Relaxed crystal structures

La2NiMnO6 (P21/c), relaxed in B3LYP:
{"group": "P2_1/c", "cell": {"a": 5.536, "b": 5.556, "c": 9.589, "beta": 125.39}, "sites": [["La", "4e", 0.243, 0.0343, 0.7497], ["Ni", "2a", 0, 0, 0], ["Mn", "2d", 0.5, 0, 0.5], ["O", "4e", 0.1906, 0.2074, 0.4625], ["O", "4e", 0.2552, 0.7265, 0.461], ["O", "4e", 0.3321, 0.0143, 0.2605]]}

Ac2NiFeO6 (C2/m), relaxed in r2SCAN+U:
{"group": "C2/m", "cell": {"a": 9.664, "b": 5.575, "c": 5.606, "beta": 125.45}, "sites": [["Ni", "2a", 0, 0, 0], ["Fe", "2d", 0, 0.5, 0.5], ["Ac", "4i", 0.2501, 0, 0.7508], ["O", "4i", 0.2528, 0, 0.2871], ["O", "8j", 0.0177, 0.2523, 0.765]]}

Ac2NiMnO6 (R-3), relaxed in B3LYP:
{"group": "R-3", "cell": {"a": 5.627, "c": 13.646}, "sites": [["Ac", "6c", 0, 0, 0.2501], ["Ni", "3a", 0, 0, 0], ["Mn", "3b", 0, 0, 0.5], ["O", "18f", 0.5297, 0.9863, 0.2472]]}
